Relaxed surfaces of LuAsCuPZn (P3m1)

Miller indices refer to the conventional cell with roughly a = 4.0 Å, c = 6.5 Å. A slab's termination, or an adsorbate's site, needn't be the most stable one. Unless it was free, the lattice is the bulk crystal's, which may come from another functional.

A (01-11) slab (5 As, 5 Cu, 5 Lu, 5 P and 5 Zn atoms), relaxed in r2SCAN with the first 8 atoms held:
25
Lattice="3.973 0 0 -1.9865 7.4145 0 0 0 29.2549" pbc="T T F"
As 0 3.72 11.905
Zn 1.986 5.073 12.491
Cu 0 0.265 13.716
P 1.986 1.364 14.435
Lu 0 3.222 14.756
As 1.986 5.317 14.953
Zn 0 6.67 15.539
Cu 1.986 1.861 16.763
Cu 1.986 4.499 8.335
P 0 5.621 8.381
As 1.987 2.051 8.694
Lu 1.985 7.405 8.779
Zn 0 3.359 9.399
Cu -0.001 6.092 10.722
P 1.986 7.195 11.442
Lu 1.986 1.658 11.637
P 0 2.917 17.518
Lu 1.986 4.802 17.758
As 0.001 6.944 18.004
Zn 0 0.876 18.765
Cu 0 3.599 19.747
P 1.986 4.589 20.582
Lu 0 6.453 20.656
Zn 1.986 2.342 21.113
As 0 0.98 21.33

A (11-20) slab (6 As, 6 Cu, 6 Lu, 6 P and 6 Zn atoms), relaxed in r2SCAN:
30
Lattice="6.5678 0 0 0 6.8814 0 0 0 25.1725" pbc="T T F"
As 1.804 4.677 7.396
P 5.105 2.222 7.576
Zn 2.8 2.485 7.826
Lu 0.036 6.863 7.864
Cu 4.306 4.397 8.003
Lu 0.07 3.447 9.48
Zn 2.651 5.689 9.476
As 1.8 1.138 9.597
Cu 4.487 1.158 9.638
P 5.094 5.748 9.658
Zn 2.747 2.304 11.623
P 5.122 2.301 11.587
As 1.818 4.596 11.573
Cu 4.477 4.582 11.605
Lu 0.044 0.004 11.667
Lu 0.044 3.445 13.505
Zn 2.747 5.745 13.549
Cu 4.477 1.141 13.568
As 1.818 1.155 13.6
P 5.122 5.742 13.585
P 5.094 2.308 15.514
Cu 4.487 4.599 15.534
As 1.8 4.578 15.576
Lu 0.07 0.006 15.692
Zn 2.651 2.248 15.696
Cu 4.306 0.956 17.169
Lu 0.036 3.423 17.309
Zn 2.8 5.926 17.347
P 5.105 5.663 17.597
As 1.804 1.237 17.777

A (0001) slab (2 As, 2 Cu, 2 Lu, 2 P and 2 Zn atoms), relaxed in r2SCAN with the first 4 atoms held:
10
Lattice="3.973 0 0 -1.9865 3.4407 0 0 0 26.635" pbc="T T F"
As 0 2.294 11.521
Zn 1.986 1.147 12.447
Cu 0 2.294 14.188
P 1.986 1.147 14.828
Cu 0 2.294 7.889
P 1.986 1.147 8.168
Lu 0 0 9.683
Lu 0 0 16.262
As 0 2.294 18.24
Zn 1.986 1.147 18.659

A (01-12) slab (6 As, 6 Cu, 6 Lu, 6 P and 6 Zn atoms), relaxed in r2SCAN with the first 10 atoms held:
30
Lattice="3.973 0 0 0 9.5126 0 0 0 27.893" pbc="T T F"
As 1.986 7.048 12.371
Zn 0 8.517 12.493
Cu 0 1.866 12.817
Lu 0 5.001 12.855
P 1.986 3.137 13.146
As 0 0.024 14.747
Zn 1.986 1.494 14.869
Cu 1.986 4.355 15.193
Lu 1.986 7.49 15.231
P 0 5.626 15.522
As 1.986 1.988 7.429
Zn 0 3.178 7.963
Lu 0 0.05 8.198
P 1.986 7.734 8.331
Cu 0 6.68 8.621
As 0 4.574 9.951
Zn 1.986 6.071 10.102
Lu 1.986 2.511 10.452
Cu 1.986 8.899 10.454
P 0 0.664 10.798
As 1.986 2.584 17.088
Zn 0 4.094 17.405
Cu 0 6.885 17.495
Lu 0 0.499 17.593
P 1.986 8.108 17.93
Zn 1.986 6.218 19.271
Cu 1.986 0.033 19.739
Lu 1.986 2.854 19.833
As 0 4.985 19.799
P 0 1.081 20.24
